Relaxed structures from a DFT study of randomly placed Pd atoms on Si sites in PdSi (Pnma); 6.2 per 100 lattice sites, or 12% of the Si sites

They can include metastable forms, forms that only their symmetry keeps from distorting, and reference structures, such as a clean host or a free molecule. Many lattices were held, and may come from another functional. Learned potentials proposed many of the starting structures, and made any amorphous part.

A periodic cell (108 Pd and 84 Si atoms), relaxed in PBEsol with the lattice free:
192
Lattice="5.6914 -0.0198 -12.8716 11.439 6.3153 6.473 5.7166 -12.6192 -0.0119" pbc="T T T"
Si 7.535 -3.928 -12.41
Pd 11.418 -11.899 -11.625
Pd 11.339 -8.708 -11.579
Pd 8.479 -5.606 -10.913
Pd 8.578 -2.274 -10.865
Pd 8.511 0.793 -10.876
Si 16.017 -9.979 -10.089
Si 10.386 -6.899 -10.087
Si 10.395 -10.251 -9.975
Si 10.416 -0.823 -10.031
Pd 10.551 -4.031 -9.926
Si 12.421 -5.382 -9.384
Si 12.284 -8.687 -9.294
Si 6.722 -5.565 -9.276
Si 12.322 -2.451 -9.262
Si 12.428 0.879 -9.293
Si 6.77 0.823 -9.244
Si 6.727 -2.38 -9.145
Pd 13.896 -7.166 -8.607
Pd 14.213 -3.914 -8.457
Pd 14.173 -10.128 -8.438
Pd 8.549 -7.078 -8.424
Pd 8.61 -0.855 -8.375
Pd 8.525 -10.272 -8.309
Pd 8.443 -3.944 -8.33
Pd 14.248 -0.669 -8.265
Pd 11.221 2.442 -7.812
Pd 11.286 -7.065 -7.67
Pd 5.656 -4.072 -7.743
Pd 17.158 -3.99 -7.707
Pd 5.825 -0.676 -7.683
Pd 11.417 -0.724 -7.674
Pd 11.351 -10.294 -7.638
Pd 17.253 -7.311 -7.616
Pd 17.096 -0.784 -7.614
Pd 11.558 -3.992 -7.426
Si 15.269 -8.395 -6.866
Si 15.325 -2.418 -6.872
Si 9.575 0.864 -6.893
Si 9.55 -12.086 -6.815
Si 9.575 -8.666 -6.808
Pd 15.208 -5.752 -6.77
Si 9.644 -5.46 -6.826
Si 9.699 -2.454 -6.848
Si 20.949 -5.848 -6.723
Si 15.175 1.208 -6.725
Pd 15.367 3.87 -6.732
Si 13.242 -10.165 -6.1
Si 7.495 -7.034 -6.062
Si 13.254 -7.018 -6.144
Si 7.476 -4.064 -6.068
Si 7.54 -10.287 -6.01
Pd 19.163 -7.122 -5.961
Si 13.501 -4.103 -6.037
Si 18.978 -4.123 -6.05
Si 7.583 -0.853 -6.034
Si 18.93 -0.82 -5.998
Si 13.264 -0.668 -6.041
Pd 13.247 2.444 -6.04
Pd 5.606 -5.538 -5.404
Pd 11.415 -8.662 -5.18
Pd 17.176 -2.449 -5.22
Pd 11.514 -2.338 -5.163
Pd 5.694 0.738 -5.213
Pd 11.352 0.702 -5.188
Pd 17.15 0.838 -5.179
Pd 16.956 -8.615 -5.074
Pd 11.497 -5.588 -5.122
Pd 5.843 -2.472 -5.097
Pd 17.224 -5.489 -5.031
Pd 17.291 3.984 -4.944
Pd 8.72 -5.552 -4.559
Pd 8.642 -2.498 -4.563
Pd 8.536 0.863 -4.582
Pd 8.585 -11.925 -4.5
Pd 14.187 -8.655 -4.45
Pd 8.573 -8.609 -4.464
Pd 14.309 -2.321 -4.511
Pd 20.015 -2.38 -4.427
Pd 14.443 0.639 -4.39
Pd 14.233 -5.648 -4.278
Pd 20.13 -5.338 -4.268
Pd 14.463 3.937 -4.147
Si 10.363 -10.282 -3.669
Si 16.099 -3.96 -3.664
Si 4.645 -0.898 -3.67
Si 10.331 2.34 -3.654
Si 10.433 -3.945 -3.618
Si 10.453 -0.845 -3.61
Si 16.157 -0.85 -3.605
Si 10.407 -7.104 -3.545
Si 16.085 -7.073 -3.541
Si 4.812 -6.999 -3.471
Si 4.745 -4.067 -3.502
Si 16.124 2.354 -3.536
Si 16.055 5.547 -3.417
Si 12.482 0.841 -2.969
Si 6.753 -11.788 -2.914
Pd 6.564 -5.541 -2.903
Si 6.703 0.664 -2.93
Si 12.457 -8.706 -2.753
Si 6.751 -8.619 -2.814
Si 18.108 -5.482 -2.79
Si 6.8 -2.5 -2.841
Si 12.523 -2.374 -2.783
Si 18.2 -2.394 -2.818
Si 12.437 3.867 -2.842
Si 12.469 -5.503 -2.75
Pd 8.52 -0.796 -2.34
Pd 8.579 -3.961 -2.092
Pd 14.365 -3.893 -2.143
Pd 14.216 2.216 -2.117
Pd 8.559 -10.239 -2.009
Pd 8.471 2.21 -1.991
Pd 14.034 5.667 -2.027
Pd 8.603 -7.193 -1.91
Pd 14.267 -7.105 -1.888
Pd 2.868 -3.995 -1.857
Pd 2.764 -0.78 -1.935
Pd 14.355 -0.768 -1.887
Pd 11.371 -3.964 -1.367
Pd 5.5 -0.84 -1.431
Pd 11.209 2.267 -1.362
Pd 5.643 -10.307 -1.267
Pd 17.127 -0.864 -1.262
Pd 11.615 -0.67 -1.327
Pd 5.696 2.193 -1.323
Pd 17.04 -7.167 -1.216
Pd 11.417 -7.052 -1.225
Pd 17.134 -3.907 -1.198
Pd 5.633 -7.332 -1.104
Pd 5.648 -3.748 -1.087
Si 9.566 -5.4 -0.414
Si 3.858 0.771 -0.381
Si 9.549 3.828 -0.412
Si 9.653 -8.727 -0.343
Si 3.981 -5.506 -0.294
Si 15.206 -5.373 -0.309
Si 15.308 -2.396 -0.294
Si 3.869 -2.343 -0.278
Pd 9.577 -2.195 -0.289
Si 9.688 0.397 -0.328
Pd 15.257 4.059 -0.324
Si 15.086 1.047 -0.24
Pd 7.559 -0.405 0.147
Si 7.468 -10.321 0.312
Pd 13.468 -3.701 0.327
Si 7.657 -3.539 0.267
Si 7.625 -7.066 0.377
Si 13.212 -6.977 0.428
Si 1.801 -0.775 0.395
Si 7.593 2.08 0.362
Pd 13.245 2.398 0.389
Si 13.264 5.1 0.357
Si 13.314 -0.921 0.456
Pd 11.651 -8.86 0.969
Pd 5.913 -5.587 1.078
Pd 17.191 -5.565 1.214
Pd 11.436 -5.375 1.158
Pd 5.787 -2.171 1.2
Pd 17.209 -2.357 1.287
Pd 11.496 0.591 1.323
Pd 11.309 4.042 1.322
Pd 5.554 0.936 1.365
Pd 11.525 -2.313 1.553
Pd 8.583 3.901 1.841
Pd 8.387 -8.797 1.86
Pd 8.584 -5.315 1.857
Pd 14.342 -5.564 2.065
Pd 8.548 -2.268 2.204
Pd 14.404 0.67 2.151
Pd 8.754 0.788 2.15
Pd 14.524 -2.208 2.273
Pd 14.349 3.89 2.301
Pd 10.457 -7.297 2.818
Si 16.106 -3.981 2.842
Si 10.451 2.348 2.828
Si 16.097 -7.067 2.859
Si 10.386 -3.98 2.868
Si 10.377 -0.83 2.979
Si 12.427 -8.579 3.43
Si 12.286 -5.711 3.538
Si 12.513 0.74 3.607
Si 12.573 -2.382 3.733
Si 12.415 3.911 3.685
Pd 8.458 2.477 4.244
Pd 14.246 -7.143 4.276
Pd 14.27 -4.108 4.534
Pd 14.292 -0.733 4.634
Pd 11.53 2.223 5.176
Pd 11.474 5.646 5.163
Si 15.251 -2.468 6.089

A periodic cell (108 Pd and 84 Si atoms), relaxed in PBEsol with the lattice free:
192
Lattice="-0.0314 0.0228 -12.8861 -11.3584 -9.5111 -0.0085 -11.3492 9.501 -0.0487" pbc="T T T"
Pd -9.59 -1.3 -12.835
Si -9.435 1.839 -12.763
Si -15.319 -0.81 -12.569
Si -15.251 2.412 -12.586
Si -3.911 2.365 -12.579
Si -9.542 -7.061 -12.483
Si -20.885 -0.879 -12.529
Si -3.706 -0.878 -12.53
Si -15.23 5.491 -12.481
Si -15.392 -3.988 -12.412
Si -9.585 -3.701 -12.337
Pd -9.2 5.447 -12.28
Pd -5.391 0.607 -11.87
Pd -11.479 0.747 -11.95
Pd -11.333 -8.684 -11.659
Pd -17.029 0.9 -11.687
Pd -5.715 3.798 -11.682
Pd -11.347 -5.512 -11.618
Pd -17.083 -2.357 -11.598
Pd -5.578 -2.307 -11.565
Pd -11.366 3.697 -11.626
Pd -17.049 3.929 -11.64
Pd -11.327 7.209 -11.606
Pd -11.601 -2.338 -11.458
Pd -8.544 0.404 -11.065
Pd -19.868 0.811 -11.047
Pd -14.243 0.778 -11.003
Pd -2.711 0.835 -10.971
Pd -14.126 7.025 -10.975
Pd -14.255 -5.572 -10.945
Pd -8.514 -5.435 -10.924
Pd -14.342 -2.35 -10.889
Pd -8.583 3.226 -10.926
Pd -14.177 3.92 -10.924
Pd -19.733 -2.107 -10.753
Pd -8.3 -2.379 -10.749
Si -6.82 5.364 -10.18
Si -12.251 5.454 -10.17
Si -12.391 -7.084 -10.05
Si -6.651 -0.607 -10.081
Si -12.41 2.189 -10.063
Si -18.096 2.417 -10.057
Si -12.476 -3.978 -10.039
Si -6.675 -3.952 -9.976
Si -1.008 -0.756 -10.034
Si -18.013 -0.676 -10.025
Si -12.276 -0.572 -10.023
Pd -6.587 1.857 -9.829
Pd -10.443 1.041 -9.45
Si -10.405 3.64 -9.372
Si -4.895 3.666 -9.391
Si -10.38 -8.625 -9.338
Si -10.348 -5.487 -9.295
Si -4.667 -2.334 -9.277
Si -10.306 -2.23 -9.321
Si -16.003 0.822 -9.347
Si -4.532 0.899 -9.345
Si -15.998 3.973 -9.292
Si -10.24 7.167 -9.29
Si -16.106 -2.379 -9.206
Pd -8.761 5.265 -8.877
Pd -8.632 -7.139 -8.562
Pd -2.94 -0.837 -8.609
Pd -14.271 -6.982 -8.535
Pd -8.665 -3.878 -8.513
Pd -14.22 -0.739 -8.477
Pd -19.911 -0.483 -8.5
Pd -14.231 2.392 -8.459
Pd -14.148 5.592 -8.489
Pd -14.212 -3.971 -8.406
Pd -8.475 -0.794 -8.38
Pd -8.547 2.543 -8.129
Pd -11.364 -7.056 -7.756
Pd -16.926 -4.144 -7.831
Pd -5.681 -0.647 -7.756
Pd -16.987 2.346 -7.778
Pd -11.393 5.547 -7.801
Pd -11.28 8.788 -7.845
Pd -11.425 -3.961 -7.727
Pd -5.605 -3.921 -7.726
Pd -11.438 -0.783 -7.678
Pd -17.084 -0.633 -7.748
Pd -11.552 2.508 -7.523
Pd -5.644 2.42 -7.385
Pd -19.138 -2.626 -7.033
Si -13.106 7.329 -6.968
Si -7.446 -2.482 -6.908
Si -13.168 -2.36 -6.907
Si -7.505 4.286 -6.868
Si -13.212 -5.628 -6.811
Si -13.176 0.799 -6.846
Si -7.505 0.863 -6.833
Si -18.852 1 -6.834
Si -13.187 4.084 -6.805
Pd -1.965 0.793 -6.664
Pd -7.651 -5.527 -6.613
Si -20.685 -0.79 -6.19
Si -3.824 -0.562 -6.151
Si -9.491 -6.998 -6.069
Si -9.549 -4.135 -6.137
Si -15.223 -3.964 -6.056
Si -9.509 -0.754 -6.144
Si -15.315 -0.737 -6.113
Si -15.164 2.383 -6.096
Si -15.155 5.623 -6.101
Si -9.599 5.713 -6.127
Si -3.776 2.211 -5.977
Si -9.613 2.439 -6.016
Pd -17.026 -2.366 -5.498
Pd -11.248 7.419 -5.462
Pd -11.244 -2.309 -5.413
Pd -5.545 -2.209 -5.428
Pd -11.387 -5.7 -5.288
Pd -16.743 3.911 -5.314
Pd -11.271 4.055 -5.269
Pd -11.362 0.775 -5.213
Pd -17.031 0.915 -5.193
Pd -5.709 4.067 -5.16
Pd -11.123 -8.685 -5.09
Pd -5.729 0.725 -5.093
Pd -8.551 -2.457 -4.729
Pd -14.197 -2.259 -4.7
Pd -2.844 -2.175 -4.62
Pd -8.526 4.08 -4.564
Pd -14.276 -5.614 -4.488
Pd -14.214 0.783 -4.492
Pd -8.535 0.847 -4.542
Pd -14.101 3.989 -4.505
Pd -19.924 -2.283 -4.392
Pd -19.734 0.84 -4.449
Pd -8.782 -5.512 -4.182
Pd -2.912 0.759 -4.136
Si -18.072 -3.778 -3.66
Si -12.449 -0.931 -3.739
Si -12.374 2.466 -3.683
Si -18.135 2.699 -3.686
Si -12.305 8.662 -3.666
Si -12.41 -7.133 -3.613
Si -6.703 -1.03 -3.604
Si -17.954 -0.906 -3.648
Si -6.75 2.429 -3.633
Pd -12.326 -3.891 -3.505
Pd -6.582 -3.873 -3.528
Pd -12.207 5.903 -3.486
Si -10.456 -2.553 -3.044
Si -4.622 -2.625 -3.03
Pd -16.234 -2.528 -2.951
Si -16.062 -5.283 -2.864
Si -21.629 0.802 -2.859
Si -10.365 0.782 -2.902
Si -16.105 4.139 -2.935
Si -10.464 4.168 -2.938
Si -16.095 0.752 -2.841
Si -10.594 -5.352 -2.718
Si -4.792 0.779 -2.698
Si -10.304 7.016 -2.749
Pd -8.766 -0.996 -2.463
Pd -8.691 2.535 -2.189
Pd -14.283 2.468 -2.064
Pd -8.499 5.475 -2.079
Pd -19.882 -0.786 -1.985
Pd -14.318 -0.759 -2.032
Pd -8.555 -7.078 -1.902
Pd -14.214 -7.021 -1.943
Pd -2.701 -0.99 -1.931
Pd -14.313 5.464 -1.896
Pd -8.663 -3.767 -1.753
Pd -14.31 -4.025 -1.729
Pd -11.592 -0.825 -1.516
Pd -5.411 -1.08 -1.374
Pd -11.399 2.39 -1.36
Pd -5.716 2.539 -1.362
Pd -17.082 2.472 -1.318
Pd -11.309 8.738 -1.257
Pd -11.353 -7.146 -1.209
Pd -17.18 -0.741 -1.153
Pd -17.241 -4.114 -1.041
Pd -5.746 -3.909 -0.972
Pd -11.395 -3.79 -0.954
Pd -11.271 5.408 -1.007
Pd -7.508 0.546 -0.692
Si -13.246 0.822 -0.569
Si -18.847 0.836 -0.456
Si -1.793 0.796 -0.472
Si -13.125 -5.507 -0.353
Si -7.549 -5.404 -0.379
Si -13.284 -2.327 -0.374
Si -7.385 -2.004 -0.356
Si -13.119 3.944 -0.396
Si -13.024 6.953 -0.424
Si -18.944 -2.505 -0.333
Si -7.671 3.799 -0.303

A periodic cell (108 Pd and 84 Si atoms), relaxed in PBEsol with the lattice free:
192
Lattice="0.024 6.3596 -12.9501 11.4231 6.282 6.4102 11.4105 -6.2434 -6.4313" pbc="T T T"
Pd 11.329 0.823 -18.426
Si 10.399 2.295 -16.602
Pd 12.178 0.787 -15.924
Pd 14.397 2.429 -15.257
Pd 8.43 2.44 -14.99
Pd 11.054 2.628 -14.252
Pd 5.769 2.425 -14.014
Pd 11.166 -0.66 -13.875
Si 3.945 3.961 -13.365
Si 9.632 4.325 -13.375
Si 9.56 0.991 -13.254
Si 15.334 1.253 -13.269
Pd 15.292 4.005 -13.23
Pd 13.25 2.127 -12.858
Si 7.587 5.744 -12.759
Si 13.426 5.346 -12.738
Si 18.989 5.415 -12.709
Si 1.784 5.546 -12.633
Si 13.152 -0.4 -12.516
Si 7.613 2.464 -12.529
Pd 11.593 4.122 -11.896
Pd 17.221 6.823 -11.941
Pd 5.765 7.117 -11.782
Pd 5.753 4.094 -11.681
Pd 11.613 6.971 -11.67
Pd 11.308 0.856 -11.556
Pd 17.054 0.954 -11.622
Pd 17.401 3.849 -11.566
Pd 11.394 -2.22 -11.529
Pd 8.487 4.171 -11.163
Pd 2.947 7.076 -11.163
Pd 2.99 4.059 -11.082
Pd 20.009 7.085 -11.061
Pd 20.104 4.12 -10.997
Pd 8.505 0.865 -10.893
Pd 14.401 6.702 -10.949
Pd 8.582 7.117 -10.904
Pd 14.297 0.889 -10.694
Pd 14.318 3.879 -10.75
Si 10.481 5.423 -10.234
Si 10.491 8.551 -10.236
Pd 16.278 8.625 -10.196
Si 4.803 8.652 -10.196
Si 16.022 -0.648 -10.058
Si 16.22 5.465 -10.09
Si 4.599 5.632 -10.075
Si 10.333 -0.602 -10.001
Si 16.11 2.456 -9.984
Si 4.712 2.563 -10.034
Si 21.944 5.398 -9.957
Pd 10.439 2.761 -9.892
Si 18.087 7.208 -9.475
Si 12.448 3.819 -9.376
Si 12.562 7.072 -9.427
Si 12.279 1.097 -9.267
Pd 0.935 3.997 -9.316
Si 18.278 3.962 -9.283
Si 6.766 4.136 -9.329
Si 6.842 6.991 -9.324
Si 12.375 -2.21 -9.234
Si 18.094 0.765 -9.177
Si 6.8 1.019 -9.198
Pd 8.72 5.437 -8.705
Pd 8.555 8.69 -8.587
Pd 19.921 5.619 -8.462
Pd 8.533 -0.694 -8.396
Pd 14.131 -0.705 -8.372
Pd 14.38 5.565 -8.396
Pd 14.231 8.68 -8.446
Pd 2.924 2.368 -8.348
Pd 14.269 2.429 -8.308
Pd 2.799 5.782 -8.286
Pd 19.857 2.382 -8.237
Pd 8.397 2.63 -8.182
Pd 11.608 5.459 -7.87
Pd 11.46 8.693 -7.93
Pd 16.946 -0.801 -7.755
Pd 5.469 5.652 -7.824
Pd 5.851 8.588 -7.832
Pd 11.357 -3.852 -7.732
Pd 5.709 -0.598 -7.716
Pd 11.335 -0.615 -7.658
Pd 5.644 2.588 -7.661
Pd 17.169 5.585 -7.708
Pd 17.101 2.403 -7.639
Pd 11.375 2.529 -7.382
Si 3.712 4.12 -6.856
Si 15.394 7.214 -6.873
Si 9.607 10.049 -6.911
Si 9.576 -2.277 -6.828
Si 15.253 -2.322 -6.848
Si 15.281 0.81 -6.822
Si 3.904 0.866 -6.785
Si 9.542 0.993 -6.811
Si 15.38 4.01 -6.817
Si 20.994 3.99 -6.821
Si 9.72 4.447 -6.674
Pd 9.589 7.06 -6.689
Pd 7.532 5.248 -6.274
Si 7.669 8.429 -6.171
Si 13.254 8.797 -6.19
Si 13.145 -3.96 -6.066
Si 13.177 -0.747 -6.056
Si 13.419 5.571 -6.141
Si 18.984 5.588 -6.08
Si 7.583 -0.67 -6.04
Si 18.949 2.273 -5.974
Si 1.81 2.437 -6.019
Si 13.259 2.454 -5.978
Si 7.483 2.735 -5.945
Pd 11.455 10.302 -5.495
Pd 11.871 7.059 -5.359
Pd 11.38 -2.302 -5.218
Pd 5.75 0.893 -5.209
Pd 17.074 0.873 -5.194
Pd 17.198 4.023 -5.197
Pd 17.189 7.183 -5.173
Pd 11.394 0.783 -5.126
Pd 5.477 3.94 -5.132
Pd 11.591 4.154 -5.102
Pd 8.569 -2.47 -4.578
Pd 14.246 -2.35 -4.599
Pd 2.861 0.795 -4.472
Pd 14.255 0.811 -4.546
Pd 8.572 0.956 -4.497
Pd 19.984 3.999 -4.462
Pd 2.754 4.103 -4.478
Pd 14.367 4.061 -4.475
Pd 14.461 7.262 -4.484
Pd 8.874 3.971 -4.364
Pd 8.311 7.048 -4.359
Pd 20.156 0.955 -4.284
Si 16.125 -0.836 -3.754
Si 16.146 2.425 -3.675
Si 10.418 5.958 -3.727
Si 4.737 -0.782 -3.642
Si 10.303 -0.786 -3.572
Si 4.604 2.375 -3.608
Si 10.462 2.423 -3.559
Si 21.849 2.463 -3.609
Si 16.138 5.633 -3.6
Pd 10.444 8.488 -3.621
Si 6.561 -2.542 -3.008
Si 6.807 4.089 -2.976
Si 12.49 -2.585 -2.889
Si 18.198 0.812 -2.927
Si 12.471 7.508 -2.935
Si 1.027 0.759 -2.825
Si 6.754 0.857 -2.846
Si 12.451 0.875 -2.77
Si 18.144 4.025 -2.813
Si 12.522 4.052 -2.808
Pd 8.276 -0.981 -2.261
Pd 14.259 -0.738 -2.212
Pd 14.332 2.399 -2.22
Pd 8.446 2.53 -2.08
Pd 8.707 5.564 -2.118
Pd 19.965 -0.887 -2.047
Pd 2.86 -0.788 -1.956
Pd 2.788 2.383 -2.014
Pd 19.945 2.486 -1.968
Pd 14.287 5.63 -1.991
Pd 17.143 -0.762 -1.485
Pd 11.568 -0.879 -1.42
Pd 5.636 -0.792 -1.303
Pd 5.677 2.449 -1.318
Pd 17.105 2.351 -1.328
Pd 11.379 2.545 -1.336
Pd 11.484 5.658 -1.332
Pd 11.303 8.574 -0.975
Pd 9.505 0.622 -0.475
Si 3.906 0.818 -0.46
Si 20.896 0.759 -0.518
Si 15.235 0.719 -0.437
Si 15.226 3.855 -0.393
Si 9.537 4.014 -0.387
Si 9.558 6.956 -0.281
Si 7.67 2.244 0.257
Pd 13.581 2.27 0.334
Si 13.237 5.424 0.326
Pd 7.699 5.559 0.324
Si 18.832 2.264 0.357
Pd 17.221 4.102 0.998
Pd 5.749 3.779 1.178
Pd 11.439 3.92 1.184
Pd 11.479 7.012 1.296
Pd 8.704 3.701 1.979
Pd 14.358 4.171 2.019
Si 10.362 5.4 2.753
Si 6.772 3.827 3.486
Si 12.492 3.864 3.476
Pd 11.392 5.422 5.024

A periodic cell (96 Pd and 96 Si atoms), relaxed in PBEsol with the lattice free:
192
Lattice="5.5768 -0.0061 -12.2301 11.1427 6.8201 6.1135 5.5787 -13.6472 -0.0056" pbc="T T T"
Si 7.38 -4.27 -11.793
Pd 11.185 -12.802 -11.075
Pd 11.184 -9.391 -11.074
Pd 8.395 -5.976 -10.336
Pd 8.394 -2.566 -10.335
Pd 8.392 0.845 -10.334
Si 10.169 -11.096 -9.616
Si 10.168 -7.684 -9.616
Si 10.167 -4.273 -9.614
Si 10.165 -0.862 -9.613
Si 10.163 2.549 -9.613
Si 12.138 -9.387 -8.738
Si 6.563 -5.974 -8.736
Si 12.137 -5.975 -8.738
Si 6.561 -2.563 -8.736
Si 12.135 -2.565 -8.737
Si 6.56 0.848 -8.734
Si 12.134 0.846 -8.736
Pd 8.337 -11.092 -8.016
Pd 13.91 -11.094 -8.018
Pd 8.336 -7.68 -8.016
Pd 13.909 -7.682 -8.017
Pd 8.334 -4.269 -8.014
Pd 13.908 -4.271 -8.016
Pd 8.332 -0.859 -8.014
Pd 13.906 -0.86 -8.015
Pd 13.904 2.551 -8.014
Pd 11.122 -11.093 -7.281
Pd 11.121 -7.681 -7.281
Pd 16.694 -7.684 -7.282
Pd 5.546 -4.268 -7.278
Pd 11.12 -4.27 -7.279
Pd 16.694 -4.272 -7.281
Pd 5.545 -0.858 -7.277
Pd 11.118 -0.859 -7.278
Pd 16.692 -0.861 -7.279
Pd 11.116 2.552 -7.278
Si 9.351 -12.8 -6.56
Si 9.351 -9.387 -6.559
Si 14.923 -9.39 -6.561
Si 9.349 -5.976 -6.558
Si 14.923 -5.978 -6.559
Si 20.496 -5.981 -6.561
Si 9.348 -2.565 -6.557
Si 14.922 -2.567 -6.558
Si 9.346 0.846 -6.556
Si 14.92 0.844 -6.557
Si 14.918 4.255 -6.557
Si 7.382 -11.09 -5.68
Si 12.954 -11.093 -5.682
Si 7.381 -7.679 -5.679
Si 12.953 -7.68 -5.681
Si 18.526 -7.684 -5.682
Si 7.379 -4.268 -5.678
Si 12.953 -4.269 -5.68
Si 18.526 -4.272 -5.681
Si 7.377 -0.857 -5.678
Si 12.951 -0.858 -5.679
Si 18.525 -0.861 -5.68
Si 12.949 2.552 -5.678
Pd 11.182 -9.388 -4.96
Pd 5.608 -5.974 -4.957
Pd 11.181 -5.976 -4.958
Pd 16.754 -5.979 -4.96
Pd 5.606 -2.564 -4.956
Pd 11.18 -2.565 -4.957
Pd 16.754 -2.567 -4.958
Pd 5.605 0.847 -4.955
Pd 11.178 0.846 -4.957
Pd 16.752 0.844 -4.958
Pd 11.176 4.257 -4.956
Pd 16.75 4.254 -4.957
Pd 8.396 -12.798 -4.223
Pd 8.395 -9.386 -4.222
Pd 13.967 -9.388 -4.224
Pd 8.394 -5.974 -4.221
Pd 13.967 -5.976 -4.223
Pd 19.54 -5.979 -4.224
Pd 8.392 -2.563 -4.22
Pd 13.966 -2.564 -4.221
Pd 19.539 -2.568 -4.223
Pd 8.39 0.848 -4.22
Pd 13.964 0.846 -4.221
Pd 13.962 4.256 -4.22
Si 10.167 -11.094 -3.503
Si 10.166 -7.682 -3.501
Si 15.739 -7.684 -3.503
Si 4.591 -4.269 -3.498
Si 10.165 -4.27 -3.5
Si 15.739 -4.273 -3.501
Si 4.59 -0.858 -3.498
Si 10.163 -0.859 -3.499
Si 15.737 -0.862 -3.5
Si 15.735 2.549 -3.499
Si 10.161 2.552 -3.498
Si 15.734 5.96 -3.499
Si 6.564 -12.795 -2.624
Si 6.563 -9.383 -2.623
Si 12.136 -9.386 -2.624
Si 6.562 -5.972 -2.621
Si 12.135 -5.973 -2.623
Si 17.708 -5.976 -2.624
Si 6.56 -2.561 -2.621
Si 12.134 -2.562 -2.622
Si 17.708 -2.565 -2.623
Si 12.132 0.849 -2.622
Si 6.558 0.85 -2.62
Si 12.13 4.259 -2.621
Pd 8.335 -11.09 -1.903
Pd 8.334 -7.678 -1.901
Pd 13.907 -7.68 -1.903
Pd 2.759 -4.265 -1.899
Pd 8.333 -4.267 -1.9
Pd 13.906 -4.268 -1.901
Pd 2.757 -0.855 -1.898
Pd 8.331 -0.856 -1.899
Pd 13.905 -0.858 -1.9
Pd 8.329 2.555 -1.898
Pd 13.903 2.553 -1.899
Pd 13.901 5.964 -1.899
Pd 5.548 -11.089 -1.166
Pd 11.12 -11.091 -1.167
Pd 5.547 -7.678 -1.164
Pd 11.119 -7.68 -1.166
Pd 16.692 -7.682 -1.168
Pd 5.545 -4.266 -1.164
Pd 11.119 -4.268 -1.165
Pd 16.692 -4.27 -1.166
Pd 5.543 -0.856 -1.163
Pd 11.117 -0.857 -1.164
Pd 16.691 -0.859 -1.165
Pd 11.115 2.554 -1.163
Si 9.349 -9.386 -0.445
Si 3.774 -5.972 -0.442
Si 9.348 -5.974 -0.444
Si 14.921 -5.976 -0.445
Si 3.772 -2.561 -0.441
Si 9.347 -2.563 -0.442
Si 14.92 -2.564 -0.444
Si 3.771 0.85 -0.44
Si 9.345 0.848 -0.441
Si 14.918 0.846 -0.442
Si 9.343 4.259 -0.441
Si 14.916 4.257 -0.442
Si 7.38 -11.089 0.434
Si 7.379 -7.677 0.435
Si 12.952 -7.679 0.433
Si 7.378 -4.265 0.436
Si 12.951 -4.267 0.435
Si 1.802 -0.853 0.438
Si 7.376 -0.855 0.437
Si 12.95 -0.856 0.436
Si 7.374 2.556 0.438
Si 12.947 2.554 0.437
Si 12.946 5.965 0.437
Pd 11.18 -9.386 1.155
Pd 5.606 -5.972 1.157
Pd 11.18 -5.974 1.156
Pd 16.753 -5.977 1.154
Pd 5.605 -2.561 1.158
Pd 11.179 -2.563 1.157
Pd 16.752 -2.565 1.156
Pd 5.603 0.849 1.159
Pd 11.177 0.848 1.158
Pd 11.175 4.259 1.159
Pd 8.393 -9.384 1.892
Pd 8.392 -5.972 1.893
Pd 13.965 -5.975 1.892
Pd 8.391 -2.561 1.894
Pd 13.964 -2.563 1.893
Pd 8.389 0.849 1.895
Pd 13.963 0.848 1.894
Pd 8.387 4.261 1.896
Pd 13.961 4.259 1.895
Si 10.164 -7.68 2.613
Si 15.737 -7.683 2.612
Si 10.164 -4.268 2.614
Si 15.737 -4.271 2.613
Si 10.162 -0.857 2.616
Si 15.736 -0.86 2.614
Si 10.16 2.553 2.616
Si 12.134 -9.384 3.49
Si 12.133 -5.972 3.491
Si 12.132 -2.561 3.492
Si 12.131 0.85 3.493
Si 12.129 4.261 3.494
Pd 13.905 -7.679 4.212
Pd 13.905 -4.267 4.213
Pd 13.904 -0.856 4.214
Pd 11.114 2.556 4.951
Pd 11.112 5.967 4.952
Si 14.918 -2.564 5.671
